Relaxed structures from a DFT study of the C54 TiSi2(001) / 2.6 O atoms per nm² / bcc Mo(110) junction

They can include metastable forms and reference structures, such as a clean host or a free molecule. Learned potentials proposed many of the starting structures, and made any amorphous part.

One of the parted halves (55 Mo, 2 O, 8 Si and 4 Ti atoms), relaxed in r2SCAN with the first 22 atoms held:
69
Lattice="8.2254 0 0 0.3277 9.4739 0 0 0 33" pbc="T T F"
Mo 1.8 0.063 24.183
Mo 4.821 0.925 24.183
Mo 7.842 1.786 24.183
Mo 2.637 2.647 24.183
Mo 5.658 3.508 24.183
Mo 0.454 4.37 24.183
Mo 3.474 5.231 24.183
Mo 6.495 6.092 24.183
Mo 1.291 6.954 24.183
Mo 4.312 7.815 24.183
Mo 7.332 8.676 24.183
Mo 3.311 0.494 26.399
Mo 6.331 1.355 26.399
Mo 1.127 2.217 26.399
Mo 4.148 3.078 26.399
Mo 7.169 3.939 26.399
Mo 1.964 4.8 26.399
Mo 4.985 5.662 26.399
Mo 8.006 6.523 26.399
Mo 2.801 7.384 26.399
Mo 5.822 8.245 26.399
Mo 0.617 9.107 26.399
O 1.44 3.2 13.89
Si 0.701 1.705 14.259
O 6.124 7.417 14.395
Ti 2.927 2.888 15.248
Ti 0.45 4.411 15.248
Si 5.441 4.042 15.342
Ti 4.345 7.927 15.279
Ti 7.231 8.868 15.264
Si 1.352 7.303 15.446
Si 1.962 0.146 15.541
Si 3.211 5.552 15.518
Si 6.558 6.155 15.485
Si 4.847 0.963 15.65
Si 7.167 2.298 15.641
Mo 1.13 2.203 17.336
Mo 4.203 3.089 17.541
Mo 1.931 4.781 17.537
Mo 4.996 5.69 17.491
Mo 8.016 6.572 17.472
Mo 5.83 8.277 17.514
Mo 0.652 9.102 17.508
Mo 3.332 0.516 17.61
Mo 7.156 3.977 17.569
Mo 2.818 7.371 17.578
Mo 6.351 1.317 17.708
Mo 1.787 0.069 19.737
Mo 2.625 2.655 19.727
Mo 0.449 4.356 19.728
Mo 3.471 5.218 19.741
Mo 6.493 6.107 19.73
Mo 1.303 6.955 19.743
Mo 4.815 0.921 19.804
Mo 7.871 1.787 19.757
Mo 5.638 3.522 19.76
Mo 4.332 7.806 19.765
Mo 7.348 8.659 19.767
Mo 3.302 0.499 21.967
Mo 6.337 1.356 21.97
Mo 1.126 2.221 21.956
Mo 4.143 3.082 21.965
Mo 7.169 3.948 21.953
Mo 1.969 4.8 21.96
Mo 4.985 5.663 21.96
Mo 8.013 6.514 21.957
Mo 2.805 7.386 21.954
Mo 5.826 8.242 21.964
Mo 0.618 9.103 21.963

One of the parted halves (2 O, 32 Si and 16 Ti atoms), relaxed in r2SCAN with the first 24 atoms held:
50
Lattice="8.2254 0 0 0.3277 9.4739 0 0 0 33" pbc="T T F"
Si 0.713 1.214 6.5
Si 3.481 1.155 6.5
Ti 6.21 1.184 6.507
Si 7.676 3.523 6.5
Ti 2.179 3.553 6.507
Si 4.908 3.582 6.5
Si 3.645 5.892 6.5
Ti 6.374 5.921 6.507
Si 0.877 5.951 6.5
Ti 2.343 8.29 6.507
Si 5.072 8.319 6.5
Si 7.84 8.26 6.5
Ti 0 0 8.623
Si 2.729 0.03 8.63
Si 1.466 2.339 8.63
Ti 4.195 2.368 8.623
Si 6.923 2.398 8.63
Ti 0.164 4.737 8.623
Si 5.661 4.707 8.63
Si 2.893 4.767 8.63
Si 1.63 7.076 8.63
Ti 4.359 7.105 8.623
Si 7.087 7.135 8.63
Si 5.824 9.444 8.63
Ti 0.082 2.365 10.706
Si 2.825 2.394 10.739
Si 5.594 2.396 10.731
Si 1.701 9.438 10.741
Si 6.882 0.087 10.758
Ti 4.274 4.765 10.825
Si 7.025 4.801 10.759
Si 2.944 7.095 10.79
Si 5.75 7.075 10.831
Ti 4.105 0.004 10.856
Si 1.477 4.691 10.88
Ti 8.452 7.106 10.852
Si 3.312 3.498 12.828
Si 0.861 8.583 12.832
Ti 2.145 1.173 12.853
Si 7.586 1.286 12.902
Si 4.879 1.518 12.867
Ti 6.319 3.634 12.852
Si 3.463 8.166 12.934
Ti 6.373 8.506 12.852
Si 0.655 3.368 12.978
Ti 2.061 5.95 13.015
Si 4.94 6.201 12.977
Si 7.528 6.465 13.601
O 6.199 5.334 13.928
O 0.696 6.015 14.347

One of the parted halves (1 O, 32 Si and 16 Ti atoms), relaxed in r2SCAN with the first 24 atoms held:
49
Lattice="8.2254 0 0 0.3277 9.4739 0 0 0 33" pbc="T T F"
Si 0.713 1.214 6.5
Si 3.481 1.155 6.5
Ti 6.21 1.184 6.507
Si 7.676 3.523 6.5
Ti 2.179 3.553 6.507
Si 4.908 3.582 6.5
Si 3.645 5.892 6.5
Ti 6.374 5.921 6.507
Si 0.877 5.951 6.5
Ti 2.343 8.29 6.507
Si 5.072 8.319 6.5
Si 7.84 8.26 6.5
Ti 0 0 8.623
Si 2.729 0.03 8.63
Si 1.466 2.339 8.63
Ti 4.195 2.368 8.623
Si 6.923 2.398 8.63
Ti 0.164 4.737 8.623
Si 5.661 4.707 8.63
Si 2.893 4.767 8.63
Si 1.63 7.076 8.63
Ti 4.359 7.105 8.623
Si 7.087 7.135 8.63
Si 5.824 9.444 8.63
Ti 4.117 0.008 10.83
Si 6.849 0.023 10.77
Si 5.582 2.334 10.76
Ti 0.088 2.356 10.825
Si 2.852 2.434 10.801
Si 1.522 4.749 10.778
Ti 4.266 4.742 10.752
Si 7.015 4.723 10.755
Si 5.707 7.044 10.801
Si 2.974 7.146 10.755
Ti 8.468 7.109 10.845
Si 1.709 9.454 10.768
Si 1.068 3.569 12.842
Si 7.428 5.874 12.842
Si 7.501 1.005 12.905
Ti 2.157 1.192 12.873
Si 4.847 1.423 12.905
Ti 6.355 3.529 12.874
Ti 2.293 5.945 12.872
Si 3.771 8.051 12.887
Ti 6.431 8.279 12.878
Si 1.125 8.442 12.908
Si 3.652 3.651 13.013
Si 4.929 5.781 13.015
O 8.214 4.601 13.793

One of the parted halves (55 Mo, 1 O, 8 Si and 4 Ti atoms), relaxed in r2SCAN with the first 22 atoms held:
68
Lattice="8.2254 0 0 0.3277 9.4739 0 0 0 33" pbc="T T F"
Mo 1.8 0.063 24.183
Mo 4.821 0.925 24.183
Mo 7.842 1.786 24.183
Mo 2.637 2.647 24.183
Mo 5.658 3.508 24.183
Mo 0.454 4.37 24.183
Mo 3.474 5.231 24.183
Mo 6.495 6.092 24.183
Mo 1.291 6.954 24.183
Mo 4.312 7.815 24.183
Mo 7.332 8.676 24.183
Mo 3.311 0.494 26.399
Mo 6.331 1.355 26.399
Mo 1.127 2.217 26.399
Mo 4.148 3.078 26.399
Mo 7.169 3.939 26.399
Mo 1.964 4.8 26.399
Mo 4.985 5.662 26.399
Mo 8.006 6.523 26.399
Mo 2.801 7.384 26.399
Mo 5.822 8.245 26.399
Mo 0.617 9.107 26.399
Si 0.781 1.943 14.295
O 6.179 7.534 14.418
Ti 3.002 2.816 15.284
Si 5.498 4.109 15.321
Ti 0.459 4.51 15.331
Ti 4.37 8.003 15.286
Ti 7.364 9.007 15.259
Si 1.814 0.122 15.529
Si 3.139 5.546 15.453
Si 6.563 6.247 15.484
Si 1.294 7.275 15.467
Si 7.165 2.32 15.604
Si 4.912 0.989 15.689
Mo 1.133 2.19 17.306
Mo 4.205 3.073 17.513
Mo 1.939 4.774 17.549
Mo 4.974 5.704 17.464
Mo 8.001 6.559 17.507
Mo 5.821 8.287 17.518
Mo 3.313 0.506 17.588
Mo 7.15 3.971 17.562
Mo 2.813 7.375 17.552
Mo 0.64 9.07 17.572
Mo 6.366 1.326 17.722
Mo 1.791 0.068 19.743
Mo 2.622 2.653 19.722
Mo 0.448 4.355 19.734
Mo 3.474 5.213 19.725
Mo 6.491 6.102 19.727
Mo 4.812 0.924 19.798
Mo 7.879 1.791 19.762
Mo 5.634 3.525 19.757
Mo 1.307 6.946 19.755
Mo 4.327 7.803 19.758
Mo 7.337 8.66 19.777
Mo 3.302 0.5 21.965
Mo 6.335 1.357 21.97
Mo 1.125 2.22 21.958
Mo 4.143 3.082 21.962
Mo 7.165 3.947 21.952
Mo 1.968 4.795 21.96
Mo 4.98 5.664 21.959
Mo 8.01 6.513 21.959
Mo 2.804 7.384 21.954
Mo 5.821 8.24 21.964
Mo 0.616 9.102 21.966

One of the parted halves (32 Si and 16 Ti atoms), relaxed in r2SCAN with the first 24 atoms held:
48
Lattice="8.2254 0 0 0.3277 9.4739 0 0 0 33" pbc="T T F"
Si 0.713 1.214 6.5
Si 3.481 1.155 6.5
Ti 6.21 1.184 6.507
Si 7.676 3.523 6.5
Ti 2.179 3.553 6.507
Si 4.908 3.582 6.5
Si 3.645 5.892 6.5
Ti 6.374 5.921 6.507
Si 0.877 5.951 6.5
Ti 2.343 8.29 6.507
Si 5.072 8.319 6.5
Si 7.84 8.26 6.5
Ti 0 0 8.623
Si 2.729 0.03 8.63
Si 1.466 2.339 8.63
Ti 4.195 2.368 8.623
Si 6.923 2.398 8.63
Ti 0.164 4.737 8.623
Si 5.661 4.707 8.63
Si 2.893 4.767 8.63
Si 1.63 7.076 8.63
Ti 4.359 7.105 8.623
Si 7.087 7.135 8.63
Si 5.824 9.444 8.63
Ti 4.112 0.001 10.827
Si 6.848 0.031 10.766
Si 5.571 2.335 10.768
Ti 0.084 2.368 10.832
Si 2.822 2.407 10.769
Si 1.543 4.709 10.764
Ti 4.278 4.737 10.821
Si 7.013 4.768 10.765
Si 2.981 7.138 10.765
Si 5.732 7.07 10.768
Ti 8.47 7.107 10.828
Si 1.703 9.442 10.767
Si 7.519 1.046 12.906
Ti 2.097 1.19 12.868
Si 4.888 1.314 12.907
Si 3.508 3.44 12.911
Ti 6.298 3.549 12.873
Si 0.874 3.691 12.9
Si 7.685 5.794 12.903
Ti 2.26 5.926 12.877
Si 5.048 6.034 12.907
Si 3.662 8.161 12.901
Ti 6.454 8.284 12.871
Si 1.028 8.42 12.908

One of the parted halves (55 Mo, 2 O, 8 Si and 4 Ti atoms), relaxed in r2SCAN with the first 22 atoms held:
69
Lattice="8.2254 0 0 0.3277 9.4739 0 0 0 33" pbc="T T F"
Mo 1.8 0.063 24.183
Mo 4.821 0.925 24.183
Mo 7.842 1.786 24.183
Mo 2.637 2.647 24.183
Mo 5.658 3.508 24.183
Mo 0.454 4.37 24.183
Mo 3.474 5.231 24.183
Mo 6.495 6.092 24.183
Mo 1.291 6.954 24.183
Mo 4.312 7.815 24.183
Mo 7.332 8.676 24.183
Mo 3.311 0.494 26.399
Mo 6.331 1.355 26.399
Mo 1.127 2.217 26.399
Mo 4.148 3.078 26.399
Mo 7.169 3.939 26.399
Mo 1.964 4.8 26.399
Mo 4.985 5.662 26.399
Mo 8.006 6.523 26.399
Mo 2.801 7.384 26.399
Mo 5.822 8.245 26.399
Mo 0.617 9.107 26.399
O 4.223 1.936 14.207
Si 0.875 2.149 14.296
O 5.611 9.142 14.399
Ti 3.092 3.018 15.157
Ti 0.397 4.651 15.33
Ti 4.29 7.961 15.319
Ti 7.301 8.695 15.318
Si 4.846 0.984 15.413
Si 3.171 5.616 15.436
Si 1.728 0.163 15.465
Si 5.559 4.128 15.494
Si 1.359 7.259 15.546
Si 7.257 2.348 15.585
Si 6.463 6.303 15.65
Mo 1.116 2.227 17.305
Mo 3.344 0.521 17.435
Mo 6.311 1.289 17.549
Mo 4.184 3.105 17.544
Mo 1.939 4.791 17.532
Mo 5.853 8.221 17.537
Mo 7.162 3.999 17.589
Mo 4.959 5.686 17.601
Mo 8.04 6.552 17.605
Mo 2.842 7.379 17.612
Mo 0.667 9.076 17.563
Mo 1.799 0.079 19.723
Mo 4.818 0.917 19.741
Mo 7.858 1.788 19.704
Mo 2.614 2.638 19.699
Mo 0.451 4.348 19.749
Mo 5.65 3.494 19.764
Mo 3.464 5.211 19.769
Mo 6.498 6.098 19.777
Mo 1.315 6.952 19.782
Mo 4.322 7.828 19.78
Mo 7.332 8.684 19.767
Mo 3.304 0.506 21.954
Mo 6.333 1.356 21.961
Mo 1.125 2.215 21.951
Mo 4.146 3.071 21.955
Mo 7.17 3.934 21.957
Mo 1.968 4.787 21.961
Mo 4.981 5.659 21.967
Mo 8.014 6.519 21.969
Mo 2.809 7.39 21.963
Mo 5.826 8.25 21.967
Mo 0.617 9.114 21.956

One of the parted halves (2 O, 32 Si and 16 Ti atoms), relaxed in r2SCAN with the first 24 atoms held:
50
Lattice="8.2254 0 0 0.3277 9.4739 0 0 0 33" pbc="T T F"
Si 0.713 1.214 6.5
Si 3.481 1.155 6.5
Ti 6.21 1.184 6.507
Si 7.676 3.523 6.5
Ti 2.179 3.553 6.507
Si 4.908 3.582 6.5
Si 3.645 5.892 6.5
Ti 6.374 5.921 6.507
Si 0.877 5.951 6.5
Ti 2.343 8.29 6.507
Si 5.072 8.319 6.5
Si 7.84 8.26 6.5
Ti 0 0 8.623
Si 2.729 0.03 8.63
Si 1.466 2.339 8.63
Ti 4.195 2.368 8.623
Si 6.923 2.398 8.63
Ti 0.164 4.737 8.623
Si 5.661 4.707 8.63
Si 2.893 4.767 8.63
Si 1.63 7.076 8.63
Ti 4.359 7.105 8.623
Si 7.087 7.135 8.63
Si 5.824 9.444 8.63
Si 5.564 2.324 10.741
Si 6.823 0.007 10.76
Ti 0.093 2.382 10.83
Si 2.833 2.43 10.803
Ti 4.284 4.743 10.752
Si 7.035 4.725 10.776
Si 1.542 4.765 10.765
Si 5.714 7.034 10.795
Ti 8.465 7.112 10.836
Si 2.984 7.164 10.777
Si 1.708 9.44 10.777
Ti 4.437 9.467 10.81
Si 7.632 0.963 12.82
Ti 6.248 3.474 12.829
Ti 2.083 1.204 12.893
Si 4.625 1.465 12.859
Si 1.168 3.615 12.859
Si 7.483 5.831 12.877
Ti 2.266 5.944 12.887
Si 3.787 8.09 12.914
Ti 6.488 8.23 12.858
Si 1.108 8.412 12.94
Si 4.968 5.817 12.988
Si 3.652 3.703 13.063
O 6.174 1.384 13.73
O 0.448 4.923 13.81

One of the parted halves (55 Mo, 8 Si and 4 Ti atoms), relaxed in r2SCAN with the first 22 atoms held:
67
Lattice="8.2254 0 0 0.3277 9.4739 0 0 0 33" pbc="T T F"
Mo 1.8 0.063 24.183
Mo 4.821 0.925 24.183
Mo 7.842 1.786 24.183
Mo 2.637 2.647 24.183
Mo 5.658 3.508 24.183
Mo 0.454 4.37 24.183
Mo 3.474 5.231 24.183
Mo 6.495 6.092 24.183
Mo 1.291 6.954 24.183
Mo 4.312 7.815 24.183
Mo 7.332 8.676 24.183
Mo 3.311 0.494 26.399
Mo 6.331 1.355 26.399
Mo 1.127 2.217 26.399
Mo 4.148 3.078 26.399
Mo 7.169 3.939 26.399
Mo 1.964 4.8 26.399
Mo 4.985 5.662 26.399
Mo 8.006 6.523 26.399
Mo 2.801 7.384 26.399
Mo 5.822 8.245 26.399
Mo 0.617 9.107 26.399
Si 0.755 1.974 14.317
Ti 3.002 2.79 15.26
Si 5.442 4.187 15.346
Ti 0.42 4.56 15.347
Ti 4.169 7.966 15.348
Ti 7.59 9.156 15.37
Si 1.793 0.173 15.542
Si 3.13 5.492 15.456
Si 6.453 6.463 15.475
Si 1.355 7.291 15.491
Si 4.925 0.942 15.632
Si 7.124 2.394 15.584
Mo 1.116 2.202 17.297
Mo 4.19 3.074 17.498
Mo 4.966 5.698 17.511
Mo 8.018 6.561 17.516
Mo 5.844 8.28 17.45
Mo 3.329 0.509 17.577
Mo 7.133 3.99 17.56
Mo 1.923 4.765 17.554
Mo 2.841 7.363 17.573
Mo 0.672 9.065 17.602
Mo 6.355 1.342 17.701
Mo 7.877 1.79 19.749
Mo 2.621 2.65 19.714
Mo 0.442 4.354 19.733
Mo 3.47 5.208 19.738
Mo 6.489 6.111 19.731
Mo 1.802 0.067 19.754
Mo 4.822 0.922 19.782
Mo 5.636 3.521 19.759
Mo 1.31 6.944 19.774
Mo 4.339 7.808 19.762
Mo 7.33 8.664 19.767
Mo 3.304 0.499 21.961
Mo 6.335 1.356 21.969
Mo 1.123 2.221 21.958
Mo 4.143 3.076 21.959
Mo 7.165 3.946 21.951
Mo 1.969 4.791 21.963
Mo 4.982 5.663 21.962
Mo 8.012 6.515 21.957
Mo 2.807 7.383 21.959
Mo 5.824 8.242 21.966
Mo 0.615 9.105 21.969

One of the parted halves (32 Si and 16 Ti atoms, net moment 3.7 μB), relaxed in r2SCAN with the first 24 atoms held:
48
Lattice="8.2254 0 0 0.3277 9.4739 0 0 0 33" pbc="T T F"
Si 0.713 1.214 6.5
Si 3.481 1.155 6.5
Ti 6.21 1.184 6.507
Si 7.676 3.523 6.5
Ti 2.179 3.553 6.507
Si 4.908 3.582 6.5
Si 3.645 5.892 6.5
Ti 6.374 5.921 6.507
Si 0.877 5.951 6.5
Ti 2.343 8.29 6.507
Si 5.072 8.319 6.5
Si 7.84 8.26 6.5
Ti 0 0 8.623
Si 2.729 0.03 8.63
Si 1.466 2.339 8.63
Ti 4.195 2.368 8.623
Si 6.923 2.398 8.63
Ti 0.164 4.737 8.623
Si 5.661 4.707 8.63
Si 2.893 4.767 8.63
Si 1.63 7.076 8.63
Ti 4.359 7.105 8.623
Si 7.087 7.135 8.63
Si 5.824 9.444 8.63
Ti 4.111 0.003 10.822
Si 6.847 0.028 10.765
Si 5.568 2.34 10.766
Ti 0.082 2.371 10.83
Si 2.822 2.407 10.769
Si 1.54 4.714 10.763
Ti 4.276 4.74 10.818
Si 7.012 4.768 10.765
Si 2.982 7.139 10.765
Si 5.729 7.07 10.768
Ti 8.469 7.109 10.826
Si 1.701 9.446 10.767
Si 7.506 1.04 12.904
Ti 2.092 1.195 12.858
Si 4.89 1.323 12.906
Si 3.501 3.438 12.913
Ti 6.294 3.551 12.861
Si 0.881 3.703 12.9
Si 7.674 5.788 12.905
Ti 2.256 5.931 12.864
Si 5.051 6.043 12.912
Si 3.654 8.158 12.903
Ti 6.45 8.286 12.861
Si 1.035 8.432 12.909
